Relaxed point defects in TaTi2NbC4 (P63mc)

Each is one defect in a periodic cell, named by the atoms that it adds and removes. Nearby atoms may have rearranged, and its site needn't be the most stable one. Unless it was free, the lattice is the bulk crystal's, which may come from another functional.

Cu in place of one Ti atom (C56CuNb14Ta14Ti27), relaxed in r2SCAN:
112
Lattice="6.2382 5.4025 0 1.5596 -8.1037 0 -14.036 -8.1037 -20.5374" pbc="T T T"
Ta -12.487 -10.758 -20.463
Ta -9.389 -10.841 -20.463
Ta -10.867 -8.115 -20.463
Ta -9.354 -5.403 -20.47
Ta -10.938 -13.527 -20.436
Ta -6.242 -10.774 -20.435
Ta -7.764 -8.114 -20.435
C -9.365 -12.615 -19.255
C -10.915 -9.904 -19.265
C -7.826 -9.925 -19.339
C -12.441 -7.221 -19.338
C -9.343 -7.207 -19.256
C -6.239 -7.166 -19.337
C -7.799 -4.49 -19.255
Ti -7.804 -6.315 -17.95
Ti -10.907 -11.716 -17.948
Ti -7.78 -11.707 -17.95
Ti -9.349 -8.992 -17.949
Ti -10.923 -6.288 -17.95
Ti -6.249 -3.602 -17.949
Cu -6.24 -9.003 -17.737
C -9.344 -10.794 -16.774
C -10.928 -8.099 -16.774
C -9.355 -5.401 -16.773
C -6.233 -5.415 -16.774
C -6.234 -10.852 -16.749
C -7.84 -8.079 -16.747
C -4.635 -8.075 -16.748
Ti -7.781 -9.893 -15.567
Ti -4.694 -9.896 -15.568
Ti -6.235 -7.221 -15.569
Ti -9.338 -12.592 -15.535
Ti -9.375 -7.194 -15.536
Ti -7.793 -4.521 -15.535
Ti -4.677 -4.5 -15.541
C -7.802 -11.704 -14.278
C -6.236 -9.002 -14.31
C -3.113 -9.006 -14.277
C -7.793 -6.294 -14.278
C -4.674 -6.295 -14.275
C -6.232 -3.604 -14.278
C -3.123 -3.6 -14.275
Nb -6.234 -10.799 -13.057
Nb -7.794 -8.104 -13.058
Nb -4.684 -8.102 -13.058
Nb -6.237 -5.414 -13.055
Nb -3.104 -5.393 -13.055
Nb -4.691 -2.692 -13.054
Nb -1.559 -8.101 -13.04
C -4.677 -9.902 -11.605
C -6.237 -7.203 -11.605
C -3.116 -7.2 -11.598
C -7.795 -4.5 -11.598
C -4.676 -4.498 -11.593
C -1.556 -4.5 -11.605
C -3.116 -1.797 -11.597
Ta -4.674 -8.102 -10.194
Ta -1.557 -8.103 -10.191
Ta -6.234 -5.397 -10.195
Ta -3.12 -5.401 -10.195
Ta 0 -5.402 -10.193
Ta -4.674 -2.703 -10.195
Ta -1.558 -2.696 -10.194
C -3.117 -9.002 -8.986
C -4.676 -6.301 -8.986
C -1.556 -6.3 -8.986
C 1.561 -6.301 -8.985
C -3.116 -3.6 -8.986
C 0.003 -3.599 -8.991
C -1.557 -0.899 -8.985
Ti -3.116 -7.2 -7.693
Ti 0.004 -7.201 -7.692
Ti -4.676 -4.5 -7.694
Ti -1.558 -4.499 -7.692
Ti 1.563 -4.501 -7.692
Ti -3.116 -1.799 -7.692
Ti 0.003 -1.797 -7.693
C -1.557 -8.103 -6.495
C -3.115 -5.4 -6.496
C 0.003 -5.401 -6.496
C 3.121 -5.4 -6.496
C -1.557 -2.7 -6.497
C 1.561 -2.7 -6.495
C 0.003 0.001 -6.496
Ti -1.557 -6.301 -5.28
Ti 1.562 -6.303 -5.275
Ti -3.118 -3.601 -5.279
Ti 0.003 -3.601 -5.28
Ti 3.123 -3.601 -5.281
Ti -1.557 -0.899 -5.278
Ti 1.561 -0.9 -5.28
C 0.006 -7.199 -4.015
C -1.557 -4.502 -4.015
C 1.563 -4.506 -4.012
C 4.681 -4.501 -4.016
C 0.003 -1.8 -4.015
C 3.121 -1.8 -4.016
C 1.557 0.903 -4.015
Nb -0.004 -5.405 -2.779
Nb 3.123 -5.397 -2.78
Nb -1.558 -2.701 -2.794
Nb 1.563 -2.704 -2.788
Nb 4.684 -2.698 -2.787
Nb 0.006 -0.003 -2.779
Nb 3.117 0.002 -2.788
C 3.124 -3.599 -1.352
C 1.563 -0.905 -1.353
C 4.678 -0.9 -1.353
C 1.561 -6.304 -1.336
C -0.003 -3.592 -1.342
C 6.234 -3.611 -1.342
C 3.131 1.8 -1.342

Cu in place of one Ta atom (C56CuNb14Ta13Ti28), relaxed in r2SCAN:
112
Lattice="6.2382 5.4025 0 1.5596 -8.1037 0 -14.036 -8.1037 -20.5374" pbc="T T T"
Ta -10.915 -13.538 -20.454
Ta -12.5 -10.79 -20.454
Ta -9.329 -10.791 -20.454
Ta -9.317 -5.378 -20.45
Cu -6.242 -10.809 -20.431
Ta -10.956 -8.083 -20.449
Ta -7.793 -8.149 -20.45
C -9.352 -12.599 -19.266
C -10.926 -9.905 -19.266
C -7.819 -9.896 -19.264
C -12.457 -7.19 -19.265
C -9.356 -7.204 -19.279
C -6.233 -7.213 -19.266
C -7.794 -4.527 -19.263
Ti -10.916 -11.706 -17.958
Ti -7.782 -11.695 -17.976
Ti -6.235 -9.023 -17.977
Ti -6.255 -3.595 -17.977
Ti -9.379 -8.998 -17.936
Ti -10.899 -6.288 -17.935
Ti -7.792 -6.325 -17.936
C -9.36 -10.801 -16.77
C -6.238 -10.805 -16.799
C -10.918 -8.103 -16.774
C -7.798 -8.105 -16.774
C -4.673 -8.104 -16.77
C -9.356 -5.403 -16.775
C -6.241 -5.407 -16.77
Ti -9.359 -12.598 -15.536
Ti -7.802 -9.906 -15.547
Ti -4.679 -9.901 -15.547
Ti -9.357 -7.204 -15.524
Ti -6.231 -7.207 -15.537
Ti -7.794 -4.505 -15.546
Ti -4.686 -4.506 -15.535
C -7.797 -11.706 -14.284
C -6.24 -9.004 -14.283
C -3.118 -9.003 -14.286
C -7.8 -6.304 -14.284
C -4.679 -6.302 -14.29
C -6.238 -3.6 -14.285
C -3.121 -3.6 -14.286
Nb -6.238 -10.804 -13.061
Nb -7.799 -8.103 -13.056
Nb -4.677 -8.102 -13.053
Nb -1.564 -8.1 -13.057
Nb -6.241 -5.409 -13.053
Nb -3.122 -5.398 -13.053
Nb -4.686 -2.703 -13.055
C -4.679 -9.906 -11.601
C -6.238 -7.199 -11.601
C -3.12 -7.202 -11.601
C -7.801 -4.5 -11.598
C -4.678 -4.502 -11.6
C -1.56 -4.502 -11.598
C -3.118 -1.799 -11.598
Ta -4.679 -8.102 -10.19
Ta -1.557 -8.101 -10.19
Ta -6.24 -5.402 -10.191
Ta -3.118 -5.401 -10.19
Ta 0 -5.401 -10.193
Ta -4.68 -2.7 -10.19
Ta -1.561 -2.7 -10.19
C -3.119 -9.003 -8.986
C -4.679 -6.303 -8.984
C -1.559 -6.301 -8.985
C 1.56 -6.302 -8.984
C -3.119 -3.601 -8.986
C -0.001 -3.601 -8.987
C -1.56 -0.899 -8.983
Ti -3.121 -7.2 -7.693
Ti 0.001 -7.202 -7.694
Ti -4.679 -4.502 -7.694
Ti -1.559 -4.502 -7.69
Ti 1.559 -4.503 -7.692
Ti -3.116 -1.798 -7.692
Ti 0 -1.798 -7.694
C -1.558 -8.104 -6.492
C -3.118 -5.403 -6.494
C 0.001 -5.401 -6.493
C 3.118 -5.403 -6.492
C -1.561 -2.701 -6.493
C 1.559 -2.699 -6.493
C 0 0 -6.488
Ti -1.562 -6.308 -5.281
Ti 1.56 -6.314 -5.277
Ti -3.122 -3.598 -5.282
Ti 0.004 -3.601 -5.281
Ti 3.119 -3.602 -5.284
Ti -1.55 -0.896 -5.277
Ti 1.551 -0.895 -5.277
C 0.01 -7.207 -3.999
C -1.56 -4.502 -4.011
C 1.559 -4.503 -4.022
C 4.68 -4.503 -4.023
C -0.002 -1.791 -3.999
C 3.119 -1.801 -4.023
C 1.552 0.893 -3.999
Nb 0.01 -5.415 -2.789
Nb 3.091 -5.405 -2.788
Nb -1.554 -2.688 -2.789
Nb 1.572 -2.676 -2.788
Nb 4.695 -2.726 -2.788
Nb 3.105 -0.003 -2.789
Nb 0.001 -0.001 -2.712
C 1.558 -6.206 -1.405
C 6.155 -3.652 -1.405
C 1.646 -0.951 -1.406
C -0.002 -3.583 -1.324
C 3.12 -3.603 -1.344
C 4.698 -0.909 -1.324
C 3.103 1.787 -1.325

Cu in place of one Nb atom (C56CuNb13Ta14Ti28), relaxed in r2SCAN:
112
Lattice="6.2382 5.4025 0 1.5596 -8.1037 0 -14.036 -8.1037 -20.5374" pbc="T T T"
Ta -10.912 -13.509 -20.46
Ta -12.474 -10.804 -20.461
Ta -9.348 -10.802 -20.461
Ta -6.236 -10.804 -20.456
Ta -10.912 -8.107 -20.463
Ta -7.794 -8.098 -20.463
Ta -9.357 -5.403 -20.463
C -9.357 -12.605 -19.251
C -10.913 -9.906 -19.25
C -7.796 -9.905 -19.251
C -12.474 -7.201 -19.253
C -6.234 -7.201 -19.252
C -7.794 -4.501 -19.254
C -9.354 -7.203 -19.245
Ti -10.914 -11.704 -17.983
Ti -7.795 -11.707 -17.959
Ti -9.348 -8.999 -17.971
Ti -6.239 -9.001 -17.96
Ti -10.912 -6.31 -17.971
Ti -7.804 -6.299 -17.97
Ti -6.232 -3.6 -17.959
C -9.354 -10.804 -16.753
C -10.914 -8.107 -16.758
C -7.792 -8.099 -16.758
C -4.677 -8.103 -16.752
C -9.36 -5.4 -16.759
C -6.236 -5.4 -16.753
C -6.236 -10.804 -16.731
Ti -9.375 -12.62 -15.575
Ti -6.241 -7.178 -15.574
Ti -4.653 -4.509 -15.574
Ti -7.781 -9.908 -15.534
Ti -4.688 -9.912 -15.536
Ti -9.355 -7.202 -15.549
Ti -7.799 -4.485 -15.535
C -7.809 -11.714 -14.262
C -6.24 -8.985 -14.263
C -3.122 -9.01 -14.27
C -7.801 -6.293 -14.27
C -4.677 -6.301 -14.259
C -6.22 -3.606 -14.263
C -3.108 -3.601 -14.27
Cu -6.232 -10.802 -13.141
Nb -7.767 -8.108 -13.068
Nb -4.715 -8.124 -13.071
Nb -1.57 -8.071 -13.069
Nb -6.239 -5.359 -13.072
Nb -3.081 -5.422 -13.072
Nb -4.699 -2.724 -13.068
C -6.236 -7.215 -11.614
C -3.103 -7.193 -11.613
C -4.689 -4.492 -11.614
C -3.117 -1.798 -11.593
C -4.609 -9.86 -11.534
C -7.793 -4.579 -11.534
C -1.628 -4.46 -11.534
Ta 0.001 -5.4 -10.303
Ta -4.678 -8.115 -10.193
Ta -1.532 -8.099 -10.193
Ta -6.247 -5.392 -10.193
Ta -3.106 -5.395 -10.193
Ta -4.692 -2.678 -10.193
Ta -1.568 -2.723 -10.193
C -3.116 -9.001 -8.972
C -4.676 -6.301 -8.989
C -1.55 -6.294 -9
C 1.552 -6.297 -9
C -3.119 -3.599 -8.972
C 0.004 -3.61 -9
C -1.557 -0.9 -8.973
Ti -3.114 -7.206 -7.688
Ti 0.003 -7.19 -7.696
Ti -4.674 -4.495 -7.688
Ti -1.548 -4.507 -7.696
Ti 1.552 -4.505 -7.696
Ti -3.117 -1.799 -7.689
Ti -0.002 -1.799 -7.688
C -1.556 -8.101 -6.498
C -3.117 -5.4 -6.498
C 0.002 -5.401 -6.505
C 3.119 -5.401 -6.498
C -1.555 -2.702 -6.496
C 1.563 -2.7 -6.499
C 0.001 0.001 -6.499
Ti -1.558 -6.301 -5.276
Ti 1.561 -6.303 -5.275
Ti -3.114 -3.602 -5.276
Ti 0.003 -3.602 -5.276
Ti 3.12 -3.604 -5.276
Ti -1.558 -0.899 -5.277
Ti 1.561 -0.9 -5.277
C 0.003 -7.203 -4.014
C -1.558 -4.5 -4.014
C 1.562 -4.502 -4.015
C 4.681 -4.501 -4.014
C 0.003 -1.799 -4.012
C 3.121 -1.8 -4.013
C 1.561 0.9 -4.014
Nb 0.004 -5.401 -2.789
Nb 3.119 -5.404 -2.789
Nb -1.556 -2.7 -2.789
Nb 1.564 -2.701 -2.789
Nb 4.681 -2.701 -2.79
Nb 0.002 -0.001 -2.787
Nb 3.12 0 -2.79
C 1.564 -6.304 -1.334
C 0.001 -3.605 -1.332
C 3.12 -3.602 -1.335
C 6.241 -3.599 -1.332
C 1.562 -0.9 -1.334
C 4.68 -0.899 -1.332
C 3.123 1.801 -1.331

Cu in place of one C atom (C55CuNb14Ta14Ti28), relaxed in r2SCAN:
112
Lattice="6.2382 5.4025 0 1.5596 -8.1037 0 -14.036 -8.1037 -20.5374" pbc="T T T"
Ta -10.886 -13.502 -20.515
Ta -12.488 -10.834 -20.514
Ta -9.374 -10.783 -20.514
Ta -10.917 -8.093 -20.501
Ta -7.807 -8.111 -20.501
Ta -9.347 -5.407 -20.501
Ta -6.237 -10.805 -20.448
C -9.37 -12.616 -19.278
C -10.902 -9.912 -19.281
C -7.789 -9.904 -19.257
C -12.479 -7.212 -19.256
C -9.358 -7.205 -19.287
C -6.241 -7.188 -19.279
C -7.802 -4.497 -19.257
Ti -7.953 -11.796 -18.084
Ti -6.238 -8.825 -18.083
Ti -6.082 -3.693 -18.083
Ti -10.915 -11.707 -17.979
Ti -9.322 -9.013 -17.969
Ti -10.943 -6.328 -17.972
Ti -7.806 -6.269 -17.971
C -9.359 -10.805 -16.764
Cu -6.239 -10.805 -16.762
C -10.915 -8.105 -16.763
C -7.799 -8.103 -16.764
C -4.68 -8.103 -16.764
C -9.358 -5.405 -16.763
C -6.237 -5.403 -16.763
Ti -9.333 -12.578 -15.543
Ti -9.359 -7.202 -15.539
Ti -6.227 -7.238 -15.544
Ti -4.715 -4.495 -15.545
Ti -7.952 -9.813 -15.429
Ti -4.524 -9.816 -15.428
Ti -7.798 -4.681 -15.429
C -7.791 -11.695 -14.283
C -6.235 -9.015 -14.282
C -3.106 -8.995 -14.257
C -7.796 -6.32 -14.256
C -4.678 -6.302 -14.255
C -6.251 -3.6 -14.282
C -3.135 -3.594 -14.255
Nb -6.24 -10.806 -13.072
Nb -7.783 -8.069 -13.002
Nb -4.691 -8.097 -13.017
Nb -1.598 -8.109 -13.002
Nb -6.226 -5.396 -13.017
Nb -3.122 -5.417 -13.017
Nb -4.657 -2.73 -13.002
C -4.687 -9.899 -11.572
C -6.242 -7.208 -11.577
C -3.113 -7.203 -11.577
C -7.79 -4.495 -11.572
C -4.682 -4.496 -11.576
C -1.559 -4.511 -11.572
C -3.119 -1.8 -11.573
Ta -4.682 -8.104 -10.167
Ta -1.555 -8.102 -10.164
Ta -6.238 -5.4 -10.169
Ta -3.118 -5.404 -10.168
Ta 0 -5.403 -10.184
Ta -4.684 -2.699 -10.165
Ta -1.562 -2.706 -10.165
C -3.12 -9.003 -8.977
C -4.679 -6.303 -8.973
C -1.56 -6.303 -8.976
C 1.56 -6.303 -8.974
C -3.12 -3.603 -8.977
C 0 -3.601 -8.976
C -1.559 -0.9 -8.976
Ti -3.119 -7.201 -7.679
Ti 0 -7.2 -7.681
Ti -4.681 -4.501 -7.682
Ti -1.558 -4.503 -7.679
Ti 1.557 -4.504 -7.68
Ti -3.118 -1.8 -7.677
Ti 0.001 -1.801 -7.681
C -1.559 -8.104 -6.496
C -3.119 -5.402 -6.496
C 0 -5.402 -6.498
C 3.119 -5.401 -6.496
C -1.56 -2.701 -6.497
C 1.56 -2.701 -6.495
C 0 0 -6.495
Ti -1.558 -6.303 -5.287
Ti 1.559 -6.305 -5.288
Ti -3.119 -3.603 -5.29
Ti 0 -3.601 -5.288
Ti 3.118 -3.602 -5.292
Ti -1.557 -0.898 -5.289
Ti 1.558 -0.899 -5.289
C 0 -7.202 -4.026
C -1.559 -4.501 -4.026
C 1.558 -4.501 -4.024
C 4.68 -4.503 -4.022
C -0.001 -1.801 -4.023
C 3.12 -1.799 -4.024
C 1.56 0.9 -4.023
Nb 0.001 -5.404 -2.814
Nb 3.114 -5.404 -2.819
Nb -1.556 -2.702 -2.817
Nb 1.562 -2.695 -2.818
Nb 4.685 -2.703 -2.818
Nb 0 0.001 -2.8
Nb 3.118 0.002 -2.815
C 1.552 -6.31 -1.365
C 0.004 -3.599 -1.361
C 3.119 -3.603 -1.364
C 6.247 -3.607 -1.365
C 1.559 -0.892 -1.365
C 4.68 -0.907 -1.361
C 3.114 1.802 -1.362
